Relaxed surfaces of MgGeO3 (R-3)

Miller indices refer to the conventional cell with roughly a = 4.9 Å, c = 13.7 Å. A slab's termination, or an adsorbate's site, needn't be the most stable one. Unless it was free, the lattice is the bulk crystal's, which may come from another functional.

A (01-12) slab (6 Ge, 6 Mg and 18 O atoms), relaxed in r2SCAN:
30
Lattice="4.9427 0 0 0 5.3992 0 0 0 23.9703" pbc="T T F"
O 4.355 3.012 7.175
O 3.387 0.436 7.378
Mg 2.642 3.907 7.547
Ge 4.855 1.428 7.798
O 0.995 5.34 8.179
O 1.553 2.356 8.352
Ge 2.474 0.875 9.014
Mg 0.049 3.787 9.098
O 4.1 1.721 9.461
O 3.125 4.504 9.544
O 1.792 0.839 10.76
O 0.845 3.64 10.967
Mg 0.009 1.665 11.24
Ge 2.475 4.482 11.281
O 3.967 0.091 12.018
O 3.447 3.046 11.952
Mg 2.463 1.472 12.73
Ge 4.939 4.054 12.69
O 1.626 4.896 13.003
O 0.679 2.298 13.21
O 4.289 4.032 14.426
O 3.315 1.416 14.51
Mg 2.422 4.749 14.873
Ge 4.94 2.261 14.956
O 0.918 0.781 15.618
O 1.476 3.196 15.791
Ge 2.559 1.709 16.172
Mg 4.772 4.629 16.424
O 4.027 2.701 16.592
O 3.059 0.125 16.795

A (22-43) slab (18 Ge, 18 Mg and 54 O atoms), relaxed in r2SCAN:
90
Lattice="8.5611 0 0 1.4268 9.4942 0 0 0 25.1887" pbc="T T F"
O 7.005 0.726 6.992
O 1.617 1.381 7.346
O 4.177 1.445 7.557
O 5.683 8.533 7.714
Mg 1.28 7.666 7.804
Ge 2.786 0.143 7.883
Ge 5.592 0.348 7.88
Mg 8.337 1.655 8.081
O 1.67 5.807 8.298
O 3.035 8.271 8.347
O 4.943 5.579 8.416
Mg 2.852 2.647 8.48
O 7.434 5.34 8.542
O 8.122 8.06 8.496
Mg 6.376 7.025 8.836
O 7.032 2.916 9.078
Ge 5.879 4.251 9.133
Ge 8.997 4.935 9.161
Mg 3.359 6.249 9.391
O 1.234 3.338 9.461
O 5.785 0.557 9.701
O 2.701 0.668 9.655
O 4.35 3.212 9.679
O 8.435 0.521 9.781
Ge 8.471 8.678 10.199
Ge 2.81 9.001 10.295
O 1.462 7.675 10.494
Mg 4.253 1.26 10.746
O 4.055 7.632 10.726
Mg 7.123 1.902 10.806
O 5.77 4.904 10.839
O 8.843 5.112 10.945
O 7.199 7.545 10.87
O 2.837 5.002 11.042
Ge 1.464 3.631 11.403
Ge 4.311 3.946 11.46
O 2.908 2.58 11.762
O 6.989 0.004 11.928
O 5.509 2.499 11.94
Mg 7.158 5.75 11.911
O 8.637 2.553 11.996
Mg 1.519 6.392 12.039
O 2.968 9.439 12.087
O 5.616 9.405 12.229
Ge 4.31 8.027 12.513
Ge 7.105 8.389 12.676
O 5.799 7.01 12.96
Mg 8.469 0.529 13.15
O 8.447 6.976 13.102
O 1.35 4.368 13.193
O 4.479 4.422 13.248
Mg 2.83 1.171 13.278
O 2.999 6.917 13.26
O 7.08 4.341 13.427
Ge 5.677 2.975 13.729
Ge 8.524 3.29 13.786
O 7.151 1.919 14.147
O 1.145 1.809 14.244
O 4.218 2.017 14.349
O 4.216 8.871 14.319
Mg 2.865 5.019 14.383
Mg 5.735 5.661 14.442
O 7.36 8.783 14.463
O 1.392 8.74 14.694
Ge 8.604 7.414 14.893
Ge 2.943 7.738 14.99
O 1.553 6.4 15.408
O 5.638 3.709 15.51
O 7.287 6.253 15.533
O 4.202 6.364 15.488
O 8.754 3.583 15.727
Mg 6.629 0.671 15.798
Ge 0.991 1.986 16.027
Ge 4.109 2.67 16.056
O 2.956 4.005 16.111
Mg 5.039 9.39 16.352
O 2.554 1.581 16.647
Mg 7.136 4.274 16.709
O 3.292 8.355 16.693
O 5.045 1.342 16.773
O 8.38 8.144 16.842
O 8.318 1.114 16.891
Mg 1.651 5.266 17.107
Ge 4.396 6.573 17.308
Ge 7.202 6.778 17.306
Mg 1.574 8.749 17.385
O 5.732 7.882 17.474
O 5.811 5.476 17.631
O 8.371 5.54 17.843
O 2.983 6.195 18.197

A (11-26) slab (14 Ge, 14 Mg and 42 O atoms), relaxed in r2SCAN:
70
Lattice="7.32 0 0 -3.3375 7.8837 0 0 0 27.3498" pbc="T T F"
O 4.755 3.482 7.895
O 0.47 1.968 8.288
O -1.719 6.746 8.296
O 5.46 0.892 8.401
O 3.161 5.81 8.436
Mg 3.954 7.851 8.414
Ge 4.963 5.138 8.52
Mg 1.228 5.2 8.56
Ge 6.17 2.625 8.694
O -0.539 4.453 8.89
Mg 1.887 2.259 9.54
O 1.159 6.601 9.954
Ge 4.949 0.529 10.129
O 2.088 4.151 10.101
O 3.284 1.186 10.184
O 4.696 5.146 10.386
Ge 2.968 5.866 10.431
O 5.826 2.289 10.46
O 3.387 7.653 10.476
Mg -0.689 6.053 10.55
O 1.255 2.053 11.536
Mg 5.216 3.692 11.744
O -1.197 7.415 11.847
Ge 1.652 3.815 11.92
O -0.069 4.53 11.858
O 4.74 0.537 12.064
Mg -0.486 1.237 12.1
Ge 2.962 1.209 12.082
O 2.523 5.512 12.179
O 3.395 3.045 12.31
O -2.103 5.209 13.294
O 6.156 2.722 13.427
Mg 1.851 7.001 13.386
Ge -1.659 7.014 13.549
O 3.913 7.703 13.511
O 1.383 3.799 13.8
Ge -0.364 4.489 13.762
O 2.478 0.896 13.884
Mg 3.445 4.501 13.925
O 0.08 6.294 14.018
O 5.239 0.573 15.001
O 2.773 5.99 15.133
Mg 1.8 2.382 15.211
Ge 5.672 2.409 15.229
O 3.894 3.081 15.247
Ge 3.644 7.688 15.391
O -0.827 4.087 15.465
O -1.954 6.973 15.454
Mg 0.081 7.81 15.567
O 0.059 1.565 15.775
O 1.909 3.848 16.836
Mg -1.335 5.45 16.759
O 2.808 1.329 16.851
Ge 2.329 5.636 16.881
O 0.6 6.356 16.926
O 5.35 2.433 17.127
Ge 3.685 3.09 17.182
O 3.209 7.351 17.21
O 4.137 4.9 17.357
Mg -0.573 1.36 17.771
O -1.484 7.048 18.422
Ge 2.465 0.993 18.617
Mg 4.069 6.302 18.752
Ge 0.333 6.363 18.792
O 3.175 2.726 18.91
Mg 1.344 3.651 18.898
O 2.136 5.692 18.875
O 0.845 1.65 19.023
O -0.303 4.756 19.021
O 3.88 0.137 19.416

A (11-23) slab (10 Ge, 10 Mg and 30 O atoms), relaxed in r2SCAN:
50
Lattice="5.3992 0 0 2.2624 8.2567 0 0 0 24.8675" pbc="T T F"
Mg 6.671 5.747 7.648
O 4.812 6.181 7.672
O 3.898 3.038 7.778
O 0.99 1.147 7.877
O 3.301 0.574 8.101
Ge 2.378 2.273 8.165
O 1.343 3.911 8.339
Ge 4.162 7.726 8.298
O 2.412 7.032 8.396
Mg 4.578 4.487 8.876
Mg 4.814 1.508 9.026
O 2.52 2.363 9.993
O 4.057 7.605 10.128
O 3.192 5.1 10.191
O 6.179 5.664 10.23
Ge 2.279 6.811 10.243
Ge 1.686 3.974 10.325
O 5.356 3.13 10.43
O 4.591 0.157 10.62
Mg 2.619 0.805 11.212
Mg 4.657 6.124 11.494
O 2.646 6.782 12.122
O 1.654 3.819 12.181
O 0.98 1.304 12.347
Ge 5.324 2.953 12.297
O 3.905 1.795 12.52
Ge 4.961 0.146 12.57
O 4.502 4.574 12.746
O 5.494 7.537 12.687
Mg 2.49 5.232 13.373
Mg 2.266 2.294 13.655
O 5.694 2.942 14.247
O 7.191 8.226 14.437
Ge 5.462 7.382 14.542
Ge 4.868 4.546 14.625
O 6.368 5.692 14.637
O 3.091 3.752 14.74
O 3.956 6.256 14.676
O 2.365 0.736 14.875
Mg 5.47 1.592 15.841
Mg 2.57 6.87 15.991
O 4.736 4.324 16.472
O 5.805 7.445 16.529
Ge 2.986 3.63 16.569
Ge 2.508 0.827 16.703
O 1.584 2.526 16.767
O 3.895 1.952 16.99
O 0.988 0.061 17.089
O 2.336 5.175 17.195
Mg 5.877 5.609 17.219

A (10-11) slab (6 Ge, 6 Mg and 18 O atoms), relaxed in r2SCAN:
30
Lattice="4.9427 0 0 -2.4714 4.8004 0 0 0 26.1987" pbc="T T F"
O 3.768 0.132 6.969
O -1.194 3.105 7.757
Ge -0.051 4.403 7.835
Mg -0.277 1.387 8.173
O 1.636 1.023 8.663
Mg 2.5 2.9 9.422
O 0.72 3.824 9.411
O 3.905 1.458 10.141
Ge 2.452 0.252 10.542
O -1.663 4.256 10.841
O 1.601 1.795 11.236
Ge -0.028 1.035 11.675
O 0.963 4.625 12.025
Mg 2.471 3.143 12.458
O -0.668 2.314 12.852
O 0.668 0.23 13.346
Mg 0.001 4.202 13.741
O 1.508 2.72 14.174
Ge 0.028 1.51 14.524
O 3.342 0.75 14.963
O -0.808 3.089 15.358
Ge 2.491 2.293 15.657
O 1.038 1.087 16.058
O 1.751 3.521 16.787
Mg -0.028 4.445 16.776
O 3.307 1.522 17.536
Mg 0.277 1.158 18.025
Ge 2.522 2.942 18.364
O -1.278 4.24 18.442
O 1.175 2.413 19.23

A (02-21) slab (10 Ge, 10 Mg and 30 O atoms), relaxed in r2SCAN:
50
Lattice="4.9427 0 0 -2.4714 9.2773 0 0 0 24.4188" pbc="T T F"
O 1.531 3.945 7.041
O 4.437 1.631 7.258
O -1.069 6.137 7.291
Mg 2.648 2.311 7.38
Ge 2.583 5.155 7.758
O 0.872 8.624 8.424
Ge 4.833 0.395 8.5
Mg 0.254 3.171 8.533
O 1.525 1.418 8.695
O 3.322 3.837 8.847
Mg -0.098 6.874 8.865
O 1.707 5.876 9.163
O -1.535 8.413 9.397
Ge 2.453 0.276 9.861
O 4.045 1.254 9.895
O 0.906 3.652 10.411
Ge 2.532 4.532 10.446
O -0.965 5.783 10.59
Mg 2.431 7.326 10.816
O 0.607 8.176 11.008
O 1.749 0.974 11.438
Mg 0.005 1.971 11.476
O 3.491 3.498 11.6
Ge 0.038 4.756 11.811
O 1.681 5.62 11.803
O -1.681 7.967 12.616
Ge -0.038 8.831 12.607
O 3.923 0.811 12.819
Mg 2.466 2.338 12.943
O 0.723 3.335 12.981
O -0.607 5.41 13.411
Mg 2.512 6.261 13.602
O 0.965 7.804 13.829
O 1.565 0.657 14.008
Ge 2.411 9.055 13.972
O 3.369 3.055 14.524
Ge 0.018 4.034 14.558
O 1.535 5.174 15.022
O -1.707 7.711 15.256
O 4.092 0.472 15.572
Mg 0.098 6.713 15.554
O 0.946 2.892 15.724
Mg 2.217 1.139 15.886
Ge 2.581 3.914 15.919
O -0.872 4.963 15.995
Ge 2.36 8.431 16.661
Mg -0.177 1.998 17.038
O 1.069 7.45 17.128
O 2.977 2.678 17.16
O 0.94 0.365 17.378

A (20-25) slab (14 Ge, 14 Mg and 42 O atoms), relaxed in r2SCAN:
70
Lattice="4.9427 0 0 -2.4714 11.6159 0 0 0 26.6106" pbc="T T F"
O 3.81 0.11 7.068
Mg -0.147 1.555 7.98
O 0.387 3.506 7.969
O 1.383 6.05 7.958
Ge 0.082 11.128 8.052
O -1.022 9.807 8.317
O 1.687 1.037 8.527
Ge -0.007 5.12 8.691
O -0.94 6.755 8.71
Mg 2.139 3.05 8.769
O 3.251 4.536 9.339
Ge 2.405 6.276 9.404
Mg -0.065 8.362 9.377
O 0.819 10.922 9.728
O 3.899 1.861 9.752
O 1.822 7.998 9.992
Mg 2.62 10.066 10.073
O 0.919 5.254 10.296
Ge 2.487 0.816 10.471
O 1.594 2.522 10.676
O 0.857 0.163 11.009
O -0.955 8.871 11.177
Ge -0.031 1.957 11.33
O 3.104 6.228 11.312
Mg 2.446 4.23 11.368
Ge 2.466 7.853 11.878
O 3.453 0.888 12.012
O -0.697 3.545 11.979
Mg -0.053 5.572 12.001
O 1.637 9.575 12.109
O 0.847 7.259 12.599
Ge 0.005 8.987 12.791
Mg 2.474 11.234 12.867
O 0.65 1.769 13.131
O 1.488 4.413 13.14
O -1.488 7.968 13.471
O -0.65 10.611 13.48
Mg 2.469 1.147 13.744
Ge -0.005 3.393 13.82
O -0.847 5.122 14.012
O 3.306 2.806 14.501
Mg 0.053 6.809 14.61
O 0.697 8.836 14.632
O 1.489 11.493 14.598
Ge 2.476 4.528 14.732
Mg 2.497 8.151 15.243
O 1.839 6.152 15.299
Ge 0.031 10.423 15.28
O 0.955 3.509 15.434
O 1.615 0.602 15.601
O -1.594 9.859 15.935
Ge 2.456 11.564 16.139
O -0.919 7.126 16.314
Mg 2.322 2.315 16.538
O 3.121 4.383 16.619
O 4.123 1.459 16.883
O 1.044 10.52 16.859
Mg 0.065 4.018 17.234
Ge 2.538 6.104 17.207
O 1.691 7.845 17.272
Mg 2.803 9.331 17.841
O 0.94 5.626 17.901
Ge 0.007 7.26 17.92
O -1.687 11.344 18.084
O 1.022 2.574 18.293
Ge -0.082 1.253 18.559
O -0.387 8.875 18.641
Mg 0.147 10.825 18.631
O 3.559 6.331 18.653
O 3.604 0.655 19.542

A (21-37) slab (18 Ge, 18 Mg and 54 O atoms), relaxed in r2SCAN:
90
Lattice="8.8325 0 0 -0.8485 8.7916 0 0 0 25.5839" pbc="T T F"
O 1.148 7.019 7.148
Mg 1.655 0.103 7.401
O -0.314 4.695 7.364
O 6.466 6.372 7.497
Ge -0.481 6.446 7.738
O 7.895 8.293 7.904
Ge 5.968 8.056 8.1
O 6.741 1.021 8.172
Mg 2.588 6.364 8.326
O 4.206 7.578 8.258
O 4.219 3.226 8.472
Mg 5.562 4.795 8.53
O 2.752 0.958 8.659
O 0.725 2.458 8.729
Ge -0.01 4.116 9.046
Ge 2.583 2.835 9.069
O 1.919 4.585 9.128
Mg 5.59 2.021 9.401
O 7.008 3.737 9.435
Mg 8.375 0.985 9.548
O -0.22 6.055 9.505
O 4.483 5.678 9.92
O 6.151 7.856 9.919
O 2.387 7.314 10.108
Ge 4.327 7.553 10.226
Ge 2.757 0.301 10.415
O 4.665 0.548 10.495
O 0.099 8.785 10.709
O 2.662 2.236 10.786
Mg 1.405 5.737 10.934
Mg 7.62 7.015 10.948
O 0.129 3.99 11.014
O 7.3 1.771 11.093
O 5.242 3.377 11.326
Ge 7.144 3.658 11.388
Ge 4.673 5.113 11.657
O 6.605 5.431 11.721
O 2.853 4.823 12.009
O 4.502 7.039 11.996
Mg 4.257 1.867 12.172
Mg 1.535 3.107 12.19
O 2.871 0.156 12.333
O 0.366 6.706 12.381
O 7.159 8.272 12.6
Ge 0.235 8.61 12.719
Ge 7.435 1.225 12.865
O 0.511 1.563 12.984
O 7.304 3.129 13.203
O 5.647 0.888 13.251
Mg 6.135 6.728 13.394
Mg 3.413 7.969 13.412
O 3.168 2.796 13.588
O 4.817 5.013 13.575
O 1.065 4.404 13.863
Ge 2.997 4.723 13.927
Ge 0.526 6.177 14.196
O 2.428 6.459 14.258
O 0.37 8.064 14.49
Mg 0.05 2.82 14.636
Mg 6.265 4.098 14.65
O 7.541 5.845 14.57
O 5.008 7.599 14.798
O 7.571 1.05 14.875
O 3.854 0.495 15.089
Ge 5.762 0.743 15.169
Ge 3.343 2.283 15.358
O 5.283 2.521 15.475
O 1.519 1.98 15.665
O 3.187 4.158 15.664
Mg 0.143 0.059 16.036
O 7.89 3.78 16.078
O 0.662 6.098 16.149
Mg 2.08 7.815 16.183
O 5.751 5.25 16.456
Ge 7.68 5.72 16.538
Ge 5.087 7 16.515
O 5.766 0.085 16.925
O 6.945 7.377 16.855
Mg 2.108 5.04 17.054
O 3.45 6.61 17.112
O 3.464 2.257 17.326
Mg 5.082 3.471 17.258
O 1.778 0.023 17.412
Ge 1.702 1.779 17.483
O 8.607 1.543 17.679
Ge 8.15 3.39 17.846
O 1.204 3.463 18.087
Mg 6.863 0.941 18.183
O 7.984 5.14 18.22
O 6.522 2.816 18.436

A (21-31) slab (14 Ge, 14 Mg and 42 O atoms), relaxed in r2SCAN:
70
Lattice="5.3992 0 0 -1.3881 11.178 0 0 0 25.9594" pbc="T T F"
O -0.059 3.45 7.156
O 4.716 0.292 7.356
O 2.812 5.57 7.629
Ge 4.69 1.921 7.791
Mg 1.824 3.724 7.856
Mg 4.616 5.035 8.337
O 1.905 8.286 8.431
O 3.074 2.34 8.526
O 0.63 10.469 8.721
Ge 1.879 6.532 8.809
Mg 2.677 10.214 8.755
O -0.009 6.935 9.126
Ge 0.276 8.843 9.297
O 0.134 2.063 9.393
O 1.189 4.779 9.376
Mg 1.73 0.892 9.853
O 3.966 4.348 10.117
O 4.025 9.193 10.114
Ge 4.052 2.509 10.422
O 2.672 6.51 10.44
O 3.669 0.658 10.662
Ge 2.204 4.649 10.935
O 0.988 8.98 10.964
O 2.292 2.809 11.092
Mg -0.724 6.115 11.064
O 0.886 0.19 11.607
Mg 2.599 8.126 11.611
Ge -0.468 9.541 11.923
O 4.9 2.422 12.034
O 0.765 5.128 11.984
Ge 4.494 0.511 12.324
O -0.88 7.681 12.347
O 3.211 5.056 12.514
O 3.158 9.857 12.612
Mg 1.472 1.944 12.707
Mg 4.801 4.051 13.252
O 1.727 7.315 13.348
O 3.063 0.939 13.446
Ge 1.779 5.484 13.635
O 0.367 9.492 13.612
O 1.374 3.573 13.925
O 0.109 0.867 13.975
Ge -0.046 7.632 14.036
Mg 2.287 9.047 14.348
O -0.011 5.805 14.353
O 3.982 3.186 14.867
Mg 0.21 11.058 14.895
Ge 4.07 1.346 15.024
O 3.898 8.193 14.996
O 2.605 5.337 15.297
Ge 2.222 3.486 15.537
O 2.213 10.663 15.519
O 2.307 1.647 15.843
O 0.861 7.98 15.846
Mg 4.544 5.103 16.107
O 5.085 1.216 16.584
O 0.741 3.932 16.567
Ge -0.79 8.33 16.663
O -0.505 10.238 16.833
O 4.256 6.704 17.238
Mg 2.208 6.959 17.204
Ge 3.006 10.641 17.151
O 3.199 3.655 17.434
O 2.981 8.887 17.529
Mg 1.658 0.96 17.622
Mg 4.45 2.271 18.103
Ge 1.583 4.074 18.169
O 3.462 0.425 18.331
O 1.558 5.703 18.604
O 0.933 2.544 18.804
